Relaxed structures from a DFT study of an O vacancy holding one H in amorphous Ga-Zn oxide (Ga:Zn = 1:1)

They can include metastable forms and reference structures, such as a clean host or a free molecule. Learned potentials proposed many of the starting structures, and made any amorphous part.

A periodic cell (Ga36HO89Zn36, charge +1), relaxed in r2SCAN:
162
Lattice="12.5286 0 0 0 12.5286 0 0 0 12.5286" pbc="T T T"
Zn 9.114 4.458 0.06
O 8.792 10.111 0.089
O 2.366 2.58 0.265
O 1.513 8.672 0.286
O 4.338 0.494 0.513
O 7.39 1.063 0.472
Ga 2.872 7.362 0.463
Ga 11.825 3.021 0.556
O 3.381 5.424 0.576
O 9.993 2.869 0.729
O 4.352 8.48 0.815
O 0.045 4.771 0.988
O 5.612 3.809 1.055
O 11.427 7.584 1.122
O 12.153 10.498 1.096
Ga 6.9 6.478 1.419
Zn 9.092 1.402 1.643
Ga 0.295 8.788 1.636
Ga 7.872 9.772 1.649
O 8.424 5.372 1.711
O 7.956 7.927 1.665
Zn 6.293 2.22 1.772
O 12.421 1.919 1.896
Zn 12.058 12.322 1.919
Zn 9.726 7.158 2.011
Ga 4.309 4.676 2.105
O 10.071 12.376 2.063
O 1.94 6.96 2.185
O 6.14 10.285 2.155
Zn 1.798 2.275 2.289
Ga 4.42 9.592 2.254
Ga 1.229 5.285 2.396
Zn 4.165 0.131 2.492
O 5.468 6.247 2.563
O 3.285 10.956 2.557
O 2.583 4.097 2.734
O 6.002 0.698 2.961
O 7.968 2.546 2.97
Ga 8.613 4.28 3.269
O 8.659 10.161 3.256
O 3.112 1.44 3.388
O 0.708 9.068 3.426
Zn 11.272 2.635 3.472
O 0.573 12.213 3.53
O 5.138 3.777 3.644
O 10.385 4.285 3.57
O 10.322 7.494 3.812
O 4.077 8.576 3.842
Zn 1.803 10.809 3.81
Zn 6.531 11.277 3.751
Ga 9.664 11.751 3.779
Ga 5.455 7.366 4.032
Zn 2.128 7.758 3.968
O 0.487 5.37 4.098
Ga 7.061 1.484 4.349
Zn 8.767 8.561 4.449
Zn 11.567 8.953 4.443
O 10.61 0.97 4.507
Ga 3.96 2.57 4.517
O 0.401 2.475 4.561
O 7.738 5.238 4.604
Zn 11.144 5.851 4.584
O 7.995 12.358 4.614
O 6.837 8.29 4.667
O 10.705 10.624 4.84
Ga 12.464 0.708 4.868
Ga 5.994 4.801 4.898
H 5.019 6.206 5.147
Ga 1.209 4.011 5.154
O 5.348 1.672 5.428
O 5.534 11.146 5.429
O 2.967 3.689 5.539
Zn 4.197 9.746 5.582
O 2.388 10.435 5.644
O 7.839 2.387 5.832
O 2.269 7.534 5.853
Zn 9.569 1.594 6.11
O 11.945 7.987 6.147
Zn 4.602 0.043 6.308
O 10.522 5.463 6.411
Zn 8.631 5.856 6.376
O 8.986 7.909 6.391
O 5.681 4.098 6.514
Zn 7.448 11.709 6.467
Zn 6.885 8.194 6.601
Zn 10.806 11.257 6.613
O 0.01 12.464 6.555
O 2.822 0.469 6.798
O 0.85 4.375 6.934
Ga 6.359 2.39 6.983
Ga 0.998 8.366 6.984
Ga 1.634 11.473 6.986
O 10.903 2.545 7.119
O 4.721 8.493 7.085
O 9.292 12.396 7.135
Ga 11.56 4.239 7.29
Ga 3.389 7.223 7.315
Ga 10.545 8.043 7.331
Zn 2.847 4.078 7.446
O 6.983 6.377 7.378
O 7.159 9.963 7.489
O 6.354 0.551 7.586
O 0.572 10.027 7.655
Zn 11.97 1.252 7.967
O 3.918 5.62 7.968
O 10.358 9.873 8.007
Ga 5.732 5.122 8.095
O 3.78 2.592 8.34
O 1.924 7.597 8.431
Ga 2.502 1.252 8.491
Zn 5.459 9.425 8.622
Ga 8.62 9.921 8.616
O 6.375 3.255 8.739
O 1.827 11.957 8.876
Zn 9.462 0.336 9.02
O 0.909 2.05 9.001
O 11.033 7.343 8.97
O 4.872 11.244 8.964
O 11.705 4.484 9.146
O 8.943 5.34 9.055
Zn 12.04 10.729 9.104
Ga 6.427 12.242 9.241
Zn 7.726 6.849 9.265
O 11.395 0.008 9.411
Zn 8.236 3.631 9.449
O 8.07 11.438 9.639
O 9.038 1.951 9.842
Ga 4.933 2.37 9.781
O 6.071 5.815 9.814
Ga 10.553 5.753 9.806
O 8.37 8.561 9.824
Ga 3.312 11.569 9.877
Ga 0.475 3.546 10.021
Zn 1.937 6.475 10.009
O 3.437 0.941 10.324
Zn 12.026 8.276 10.337
O 1.948 4.521 10.442
O 5.662 8.701 10.403
O 6.117 1.035 10.534
Zn 0.013 0.736 10.775
Ga 5.161 7.008 10.877
O 11.943 10.03 10.93
O 0.267 6.707 11.025
O 4.599 3.657 11.051
O 3.371 7.13 11.141
Zn 7.543 9.777 11.139
O 2.994 10.52 11.259
Zn 8.106 1.798 11.417
O 12.217 2.589 11.37
O 7.692 3.774 11.461
O 10.363 5.625 11.662
Zn 4.6 9.692 11.807
O 6.115 10.925 11.795
Ga 2.971 4.074 11.912
Ga 6.058 4.434 11.873
Zn 1.188 10.491 12.046
Ga 2.779 0.922 12.122
O 1.182 12.515 12.09
Ga 5.951 0.108 12.268
O 6.191 6.253 12.287
Ga 11.906 6.207 12.515
Zn 10.642 10.224 12.495

A periodic cell (Ga36HO89Zn36, charge +1), relaxed in HSE06:
162
Lattice="12.5286 0 0 0 12.5286 0 0 0 12.5286" pbc="T T T"
Zn 9.12 4.456 0.056
O 8.793 10.107 0.098
O 2.378 2.577 0.247
O 1.518 8.675 0.303
O 4.334 0.487 0.502
O 7.377 1.058 0.465
Ga 2.876 7.366 0.473
Ga 11.824 3.027 0.562
O 3.386 5.424 0.572
O 9.996 2.866 0.725
O 4.346 8.49 0.819
O 0.045 4.777 0.995
O 5.601 3.8 1.056
O 11.432 7.584 1.121
O 12.146 10.501 1.092
Ga 6.909 6.475 1.412
Zn 9.082 1.399 1.63
Ga 0.288 8.799 1.632
O 8.421 5.366 1.708
O 7.962 7.922 1.654
Ga 7.875 9.765 1.655
Zn 6.299 2.215 1.772
O 12.427 1.932 1.898
Zn 12.046 12.317 1.938
Zn 9.732 7.166 2.014
Ga 4.312 4.683 2.098
O 10.066 12.385 2.081
O 1.956 6.949 2.19
O 6.147 10.273 2.162
Zn 1.814 2.287 2.259
Ga 4.427 9.591 2.257
Ga 1.235 5.286 2.4
Zn 4.159 0.136 2.481
O 5.481 6.248 2.557
O 3.3 10.953 2.571
O 2.589 4.101 2.717
O 5.997 0.698 2.968
O 7.963 2.543 2.971
Ga 8.611 4.275 3.261
O 8.66 10.159 3.253
O 3.114 1.45 3.375
O 0.706 9.067 3.419
Zn 11.282 2.63 3.483
O 0.563 12.207 3.542
O 5.134 3.791 3.642
O 10.378 4.273 3.557
O 10.327 7.49 3.815
O 4.093 8.57 3.839
Zn 1.808 10.815 3.812
Zn 6.524 11.284 3.751
Ga 9.655 11.747 3.785
Ga 5.466 7.363 4.023
Zn 2.137 7.77 3.964
O 0.486 5.345 4.094
Ga 7.061 1.48 4.349
O 10.607 0.963 4.518
Ga 3.961 2.578 4.5
Zn 8.776 8.565 4.455
Zn 11.576 8.947 4.453
O 0.388 2.462 4.588
O 7.739 5.222 4.599
Zn 11.14 5.831 4.575
O 7.992 12.356 4.612
O 6.849 8.27 4.666
O 10.689 10.613 4.842
Ga 12.454 0.699 4.876
Ga 5.998 4.798 4.895
H 5.026 6.208 5.147
Ga 1.203 3.996 5.158
O 5.344 1.684 5.42
O 5.526 11.151 5.429
O 2.961 3.682 5.523
Zn 4.196 9.743 5.585
O 2.394 10.454 5.647
O 7.833 2.374 5.832
O 2.269 7.555 5.856
Zn 9.569 1.592 6.121
O 11.947 8.002 6.169
Zn 4.597 0.058 6.299
O 10.525 5.441 6.402
Zn 8.639 5.862 6.366
O 8.996 7.909 6.4
O 5.691 4.102 6.511
Zn 7.435 11.715 6.47
Zn 6.888 8.191 6.597
Zn 10.787 11.259 6.609
O 0.005 12.453 6.56
O 2.819 0.468 6.815
O 0.848 4.357 6.932
Ga 6.356 2.393 6.976
Ga 1.002 8.367 6.997
Ga 1.634 11.475 6.992
O 10.9 2.543 7.138
O 4.72 8.492 7.089
O 9.28 12.395 7.141
Ga 11.562 4.232 7.293
Ga 3.389 7.226 7.308
Ga 10.546 8.057 7.342
Zn 2.863 4.077 7.426
O 6.993 6.377 7.38
O 7.159 9.96 7.488
O 6.338 0.559 7.587
O 0.592 10.023 7.674
O 3.928 5.624 7.938
Zn 11.981 1.25 7.968
O 10.352 9.88 8.014
Ga 5.736 5.134 8.086
O 3.769 2.595 8.35
O 1.93 7.584 8.428
Ga 2.501 1.252 8.501
Zn 5.459 9.428 8.624
Ga 8.612 9.924 8.615
O 6.368 3.258 8.729
O 1.827 11.959 8.877
Zn 9.462 0.331 9.029
O 0.911 2.048 9.018
O 11.018 7.341 8.976
O 4.871 11.244 8.972
O 11.716 4.494 9.144
O 8.945 5.335 9.072
Zn 12.046 10.743 9.108
Ga 6.416 12.247 9.236
Zn 7.729 6.843 9.269
O 11.393 0.014 9.416
Zn 8.225 3.629 9.45
O 8.054 11.439 9.631
O 9.017 1.946 9.837
Ga 4.935 2.381 9.774
Ga 10.554 5.747 9.807
O 6.062 5.824 9.805
O 8.359 8.569 9.818
Ga 3.308 11.569 9.873
Ga 0.478 3.554 10.024
Zn 1.944 6.483 10.024
O 3.439 0.935 10.316
Zn 12.021 8.265 10.333
O 1.948 4.524 10.45
O 5.657 8.694 10.403
O 6.106 1.036 10.528
Zn 0.018 0.761 10.772
Ga 5.164 7.006 10.88
O 11.943 10.02 10.924
O 0.273 6.715 11.038
O 4.604 3.657 11.05
Zn 7.548 9.788 11.142
O 3.378 7.131 11.155
O 2.993 10.517 11.247
Zn 8.078 1.807 11.408
O 12.221 2.608 11.377
O 7.685 3.778 11.467
O 10.376 5.623 11.661
Zn 4.596 9.687 11.797
O 6.11 10.926 11.795
Ga 2.977 4.077 11.909
Ga 6.053 4.428 11.885
Zn 1.19 10.489 12.042
Ga 2.782 0.92 12.107
O 1.19 12.517 12.072
Ga 5.942 0.105 12.258
O 6.193 6.244 12.285
Ga 11.911 6.207 12.519
Zn 10.645 10.222 12.476

A periodic cell (Ga36HO89Zn36, net moment 1 μB), relaxed in r2SCAN:
162
Lattice="12.5286 0 0 0 12.5286 0 0 0 12.5286" pbc="T T T"
Zn 9.09 4.472 0.063
O 8.821 10.024 0.069
O 2.343 2.564 0.267
O 1.506 8.67 0.292
Ga 2.84 7.348 0.449
O 4.313 0.487 0.509
O 7.367 1.084 0.463
Ga 11.801 3.038 0.558
O 3.325 5.406 0.561
O 9.965 2.87 0.71
O 4.322 8.479 0.804
O 5.599 3.83 1.044
O 12.527 4.778 1.024
O 12.105 10.474 1.029
O 11.4 7.603 1.107
Ga 6.864 6.481 1.443
Zn 9.072 1.403 1.637
Ga 0.275 8.802 1.627
Ga 7.896 9.753 1.645
O 8.388 5.36 1.725
O 7.947 7.907 1.717
Zn 6.279 2.248 1.777
O 12.397 1.906 1.87
Zn 12.01 12.276 1.867
Zn 9.723 7.133 2.007
Ga 4.285 4.689 2.096
O 6.152 10.265 2.137
O 10.037 12.379 2.068
O 1.925 6.962 2.203
Zn 1.767 2.265 2.31
Ga 4.444 9.532 2.286
Ga 1.208 5.29 2.408
Zn 4.159 0.128 2.5
O 5.352 6.301 2.486
O 3.329 10.93 2.578
O 2.565 4.096 2.741
O 5.998 0.71 2.951
O 7.97 2.544 2.968
Ga 8.649 4.263 3.268
O 8.643 10.155 3.273
O 3.119 1.457 3.391
Zn 11.273 2.632 3.44
O 0.674 9.091 3.421
O 10.429 4.302 3.515
O 0.562 12.228 3.467
O 5.147 3.797 3.634
Zn 6.551 11.279 3.72
O 10.299 7.492 3.815
Zn 1.797 10.829 3.775
Ga 9.652 11.755 3.78
O 4.064 8.53 3.87
Zn 2.087 7.798 3.989
O 0.485 5.391 4.126
Ga 5.406 7.225 4.129
Ga 7.045 1.498 4.347
Zn 8.699 8.5 4.422
O 10.601 1.002 4.491
O 0.42 2.477 4.514
Ga 3.948 2.625 4.506
Zn 11.537 8.954 4.469
Zn 11.13 5.859 4.601
O 7.996 12.379 4.604
O 7.845 5.152 4.669
O 6.767 8.293 4.657
Ga 12.452 0.71 4.82
O 10.74 10.668 4.82
Ga 6.033 4.881 4.869
Ga 1.185 4.011 5.166
O 5.327 1.711 5.421
H 4.411 6.417 5.441
O 5.554 11.201 5.403
Zn 4.221 9.804 5.53
O 2.947 3.719 5.557
O 2.433 10.53 5.594
O 7.816 2.388 5.84
O 2.133 7.598 5.922
Zn 9.553 1.594 6.102
O 11.887 7.989 6.166
Zn 4.582 0.073 6.284
O 10.501 5.455 6.417
Zn 8.601 5.851 6.424
O 8.937 7.894 6.394
O 5.629 4.169 6.493
Zn 7.436 11.735 6.457
O 0.014 12.519 6.519
Zn 6.865 8.237 6.592
Zn 10.838 11.24 6.616
O 2.813 0.514 6.795
Ga 3.657 7.056 6.78
Ga 1.626 11.505 6.946
Ga 6.318 2.438 6.963
O 0.816 4.35 6.951
O 10.872 2.546 7.133
Ga 0.916 8.356 7.094
O 4.696 8.568 7.055
O 9.299 12.393 7.117
Ga 11.523 4.24 7.313
O 6.91 6.413 7.394
Ga 10.492 8.024 7.353
Zn 2.804 4.105 7.476
O 7.13 9.999 7.486
O 0.476 10.107 7.533
O 6.333 0.583 7.577
Zn 11.945 1.239 7.956
O 10.312 9.874 7.994
Ga 5.657 5.149 8.107
O 3.796 5.728 8.05
O 3.75 2.619 8.343
Ga 2.475 1.264 8.491
Zn 5.407 9.418 8.627
Ga 8.586 9.933 8.614
O 6.335 3.281 8.72
O 1.403 7.716 8.727
O 1.825 11.946 8.845
Zn 9.451 0.338 9.003
O 0.868 2.032 9.015
O 8.911 5.347 9.039
O 10.949 7.365 9.003
O 4.865 11.253 8.962
Zn 11.992 10.678 9.098
O 11.655 4.488 9.164
Ga 6.415 12.257 9.22
Zn 7.689 6.853 9.259
Zn 8.208 3.638 9.431
O 11.376 12.51 9.41
O 8.054 11.457 9.637
O 9.003 1.953 9.819
Ga 4.909 2.372 9.776
O 6.029 5.807 9.829
Ga 10.515 5.788 9.824
O 8.306 8.572 9.809
Zn 2.06 6.354 9.906
Ga 3.298 11.574 9.86
Ga 0.443 3.559 10.017
Zn 12.489 8.141 10.042
O 3.412 0.948 10.315
O 2.007 4.42 10.356
O 5.631 8.724 10.413
O 6.095 1.041 10.523
Zn 12.525 0.747 10.757
O 12.022 9.853 10.849
Ga 5.151 7.031 10.892
O 4.596 3.644 11.061
O 0.359 6.558 11.062
O 3.363 7.111 11.132
Zn 7.518 9.776 11.146
O 2.984 10.536 11.252
Zn 8.093 1.813 11.41
O 12.2 2.602 11.373
O 7.679 3.786 11.445
O 10.328 5.647 11.676
Zn 4.582 9.719 11.834
O 6.111 10.937 11.81
Ga 2.953 4.047 11.901
Ga 6.048 4.455 11.859
Zn 1.155 10.457 11.984
Ga 2.749 0.906 12.118
O 1.155 12.498 12.065
Ga 5.93 0.124 12.262
O 6.209 6.272 12.281
Zn 10.683 9.995 12.323
Ga 11.899 6.224 12.501

A periodic cell (Ga36HO89Zn36, net moment 1 μB), relaxed in HSE06:
162
Lattice="12.5286 0 0 0 12.5286 0 0 0 12.5286" pbc="T T T"
Zn 9.091 4.465 0.061
O 8.823 10.03 0.076
O 2.357 2.558 0.252
O 1.509 8.665 0.307
O 4.309 0.478 0.499
O 7.354 1.074 0.456
Ga 2.848 7.35 0.462
Ga 11.8 3.043 0.566
O 3.329 5.404 0.561
O 9.969 2.865 0.712
O 4.318 8.489 0.809
O 5.584 3.817 1.044
O -0.001 4.782 1.032
O 12.106 10.473 1.03
O 11.406 7.599 1.115
Ga 6.87 6.479 1.43
Zn 9.063 1.397 1.623
Ga 0.272 8.806 1.626
Ga 7.896 9.748 1.645
O 8.382 5.355 1.721
O 7.952 7.905 1.692
Zn 6.285 2.241 1.777
O 12.406 1.921 1.876
Zn 12.003 12.269 1.888
Zn 9.724 7.144 2.014
Ga 4.289 4.696 2.094
O 6.157 10.258 2.14
O 10.037 12.387 2.083
O 1.941 6.952 2.212
Zn 1.786 2.278 2.278
Ga 4.449 9.538 2.286
Ga 1.214 5.29 2.413
Zn 4.156 0.135 2.491
O 5.369 6.299 2.482
O 3.34 10.931 2.589
O 2.571 4.1 2.728
O 5.994 0.709 2.958
O 7.964 2.54 2.967
Ga 8.644 4.258 3.258
O 8.64 10.157 3.266
O 3.12 1.466 3.381
O 0.677 9.089 3.416
Zn 11.285 2.63 3.452
O 10.419 4.291 3.505
O 0.551 12.22 3.485
O 5.146 3.805 3.631
Zn 6.547 11.284 3.719
O 10.303 7.49 3.819
Zn 1.804 10.836 3.78
Ga 9.646 11.753 3.784
O 4.079 8.531 3.865
Zn 2.099 7.806 3.989
O 0.484 5.369 4.122
Ga 5.418 7.232 4.115
Ga 7.045 1.494 4.347
Zn 8.714 8.515 4.431
O 10.6 0.996 4.501
O 0.408 2.468 4.544
Ga 3.948 2.632 4.493
Zn 11.552 8.948 4.48
Zn 11.125 5.839 4.592
O 7.994 12.377 4.601
O 7.844 5.135 4.662
O 6.782 8.28 4.654
Ga 12.444 0.705 4.831
O 10.716 10.652 4.823
Ga 6.036 4.875 4.866
Ga 1.181 4 5.17
O 5.324 1.722 5.415
H 4.406 6.406 5.415
O 5.546 11.21 5.401
O 2.944 3.719 5.541
Zn 4.223 9.805 5.532
O 2.441 10.548 5.6
O 7.81 2.376 5.839
O 2.142 7.613 5.929
Zn 9.555 1.596 6.112
O 11.895 8.002 6.187
Zn 4.575 0.09 6.276
O 10.507 5.438 6.41
Zn 8.611 5.856 6.403
O 8.95 7.897 6.4
O 5.637 4.171 6.49
Zn 7.423 11.743 6.459
O 0.007 12.508 6.524
Zn 6.87 8.231 6.586
Zn 10.817 11.246 6.61
O 2.807 0.516 6.807
Ga 3.671 7.058 6.759
O 0.817 4.337 6.95
Ga 6.316 2.44 6.956
O 4.708 8.56 7.046
Ga 1.625 11.507 6.952
O 10.872 2.547 7.149
Ga 0.926 8.356 7.109
O 9.287 12.395 7.123
Ga 11.528 4.238 7.317
O 6.926 6.409 7.392
Ga 10.497 8.037 7.361
Zn 2.821 4.109 7.457
O 7.133 9.995 7.48
O 6.316 0.59 7.578
O 0.498 10.104 7.552
Zn 11.957 1.24 7.957
O 3.814 5.73 8.018
O 10.308 9.881 7.998
Ga 5.665 5.158 8.097
O 3.738 2.622 8.353
Ga 2.474 1.265 8.499
Zn 5.41 9.42 8.623
Ga 8.579 9.936 8.608
O 6.328 3.282 8.71
O 1.391 7.709 8.736
O 1.83 11.952 8.845
Zn 9.45 0.332 9.013
O 0.871 2.033 9.031
O 10.93 7.365 9.008
O 4.863 11.251 8.967
O 8.918 5.342 9.064
Zn 11.996 10.692 9.1
O 11.668 4.498 9.164
Ga 6.404 12.26 9.216
Zn 7.698 6.846 9.262
Zn 8.198 3.638 9.434
O 11.374 12.518 9.412
O 8.039 11.457 9.628
O 8.98 1.947 9.815
Ga 4.911 2.384 9.768
O 6.025 5.814 9.817
Ga 10.522 5.785 9.832
O 8.291 8.582 9.8
Zn 2.041 6.37 9.943
Ga 3.296 11.574 9.856
Ga 0.445 3.565 10.024
Zn 12.47 8.136 10.04
O 3.415 0.941 10.308
O 1.999 4.43 10.374
O 5.62 8.711 10.404
O 6.083 1.041 10.518
Zn -0.001 0.767 10.756
O 12.022 9.854 10.845
Ga 5.15 7.022 10.885
O 4.598 3.646 11.058
O 0.338 6.562 11.071
O 3.368 7.108 11.149
Zn 7.529 9.792 11.146
O 2.985 10.535 11.242
Zn 8.061 1.816 11.398
O 12.203 2.617 11.382
O 7.668 3.784 11.454
O 10.331 5.643 11.682
Zn 4.58 9.707 11.818
O 6.106 10.935 11.806
Ga 2.959 4.049 11.902
Ga 6.04 4.447 11.872
Zn 1.158 10.45 11.979
O 1.163 12.499 12.048
Ga 2.753 0.901 12.104
Ga 5.921 0.117 12.253
O 6.203 6.261 12.276
Zn 10.688 10.005 12.319
Ga 11.894 6.22 12.512

A periodic cell (Ga36HO89Zn36, charge -1), relaxed in r2SCAN:
162
Lattice="12.5286 0 0 0 12.5286 0 0 0 12.5286" pbc="T T T"
O 8.903 10.41 0
Zn 9.046 4.618 0.155
O 2.321 2.534 0.324
O 1.564 8.706 0.321
Ga 2.831 7.319 0.446
O 4.356 0.531 0.5
O 7.36 1.152 0.524
Ga 11.719 3.009 0.547
O 9.852 2.831 0.614
O 3.289 5.366 0.693
O 4.331 8.469 0.763
O 12.457 4.732 1.039
O 12.113 10.462 1.039
O 11.489 7.572 1.14
O 5.545 3.892 1.201
O 8.248 8.074 1.152
Ga 6.915 6.825 1.485
Ga 8.013 9.867 1.543
Ga 0.321 8.79 1.647
Zn 9.014 1.423 1.778
O 8.399 5.504 1.791
O 12.265 1.891 1.894
Zn 6.207 2.261 1.871
Zn 11.953 12.247 1.881
Zn 9.769 7.209 1.993
O 6.209 10.278 2.061
O 9.995 12.392 2.122
O 1.85 6.947 2.186
Ga 4.444 9.644 2.159
Ga 4.137 4.558 2.289
Zn 1.645 2.179 2.38
Ga 1.133 5.274 2.417
O 3.273 10.983 2.431
Zn 4.16 0.157 2.466
O 2.387 3.988 2.814
O 5.989 0.648 2.995
O 7.921 2.572 3.018
Ga 8.479 4.352 3.319
O 8.62 10.159 3.256
Ga 5.684 7.425 3.432
O 0.74 9.091 3.442
O 2.982 1.294 3.455
Zn 11.178 2.649 3.512
O 0.501 12.188 3.48
O 10.261 4.281 3.636
O 4.643 5.846 3.589
O 5.108 3.378 3.655
O 4.168 8.61 3.729
Zn 1.833 10.859 3.745
Zn 6.577 11.247 3.708
O 10.295 7.516 3.82
Ga 9.637 11.748 3.829
Zn 2.25 7.795 3.925
O 0.392 5.346 4.125
Ga 6.986 1.489 4.395
O 10.572 0.971 4.544
O 0.368 2.451 4.51
Zn 8.722 8.549 4.48
Zn 11.605 8.933 4.483
Ga 3.862 2.365 4.625
O 7.498 5.194 4.638
Zn 11.073 5.859 4.623
O 7.994 12.38 4.64
O 6.805 8.2 4.66
Ga 12.422 0.684 4.835
Ga 5.668 4.782 4.8
O 10.69 10.601 4.853
Ga 1.178 3.986 5.13
O 5.617 11.136 5.417
O 5.301 1.572 5.533
Zn 4.285 9.728 5.46
O 2.522 10.566 5.542
O 2.921 3.613 5.571
H 4.876 6.395 5.713
O 7.785 2.391 5.867
O 2.273 7.547 5.871
Zn 9.511 1.586 6.146
O 11.949 7.914 6.158
Zn 8.48 5.842 6.324
O 10.415 5.453 6.447
O 8.952 7.867 6.4
Zn 4.65 12.451 6.439
O 5.554 4.128 6.51
Zn 7.461 11.699 6.488
O 0.034 12.479 6.527
Zn 6.785 8.183 6.568
Zn 10.829 11.218 6.635
Ga 3.825 7.002 6.705
O 2.863 0.493 6.832
O 0.791 4.354 6.913
Ga 1.675 11.476 6.924
Ga 6.292 2.42 6.998
O 10.875 2.534 7.13
Ga 1.013 8.269 7.052
O 4.704 8.601 7.073
O 9.324 12.386 7.165
Ga 11.502 4.242 7.306
Ga 10.528 7.932 7.333
O 6.921 6.397 7.449
Zn 2.803 4.107 7.464
O 7.169 9.944 7.482
O 0.58 10.035 7.491
O 6.402 0.56 7.626
Zn 11.936 1.214 7.954
O 10.365 9.812 7.984
Ga 5.646 5.142 8.125
O 3.771 5.724 8.07
O 3.727 2.639 8.4
Ga 2.478 1.259 8.516
Zn 5.443 9.426 8.634
Ga 8.628 9.873 8.598
O 6.314 3.288 8.741
O 1.389 7.632 8.71
O 1.818 11.921 8.847
O 4.867 11.274 8.912
O 0.858 2.013 9.019
O 10.947 7.312 9.014
Zn 12.085 10.646 9.049
Zn 9.448 0.334 9.069
O 8.876 5.293 9.136
O 11.676 4.478 9.164
Zn 7.696 6.839 9.298
Ga 6.435 12.253 9.279
O 11.394 12.466 9.402
Zn 8.129 3.6 9.549
O 8.081 11.418 9.618
Ga 4.905 2.406 9.829
Ga 10.493 5.739 9.836
O 9.016 1.942 9.922
O 6.025 5.807 9.85
Zn 2.119 6.298 9.871
O 8.327 8.568 9.852
Ga 3.312 11.571 9.85
Ga 0.442 3.533 10.041
Zn 12.503 8.089 10.029
O 3.388 0.938 10.328
O 2.004 4.377 10.423
O 5.626 8.712 10.404
O 6.069 1.062 10.516
Zn 0.018 0.709 10.746
O 12.084 9.838 10.816
Ga 5.178 7.022 10.931
O 0.447 6.569 11.113
Zn 7.614 9.875 11.141
O 4.61 3.637 11.168
O 3.381 7.004 11.167
O 3.021 10.528 11.24
O 12.175 2.559 11.378
O 7.657 3.838 11.562
Zn 8.431 1.963 11.681
O 10.372 5.619 11.691
O 6.126 11.005 11.723
Zn 4.639 9.729 11.798
Ga 2.949 4.035 11.983
Ga 6.025 4.478 12.038
Zn 1.198 10.448 11.989
Ga 2.76 0.901 12.138
O 1.17 12.48 12.07
Ga 5.987 0.198 12.238
Zn 10.736 10.096 12.247
O 6.181 6.305 12.371
Ga 11.934 6.213 12.504
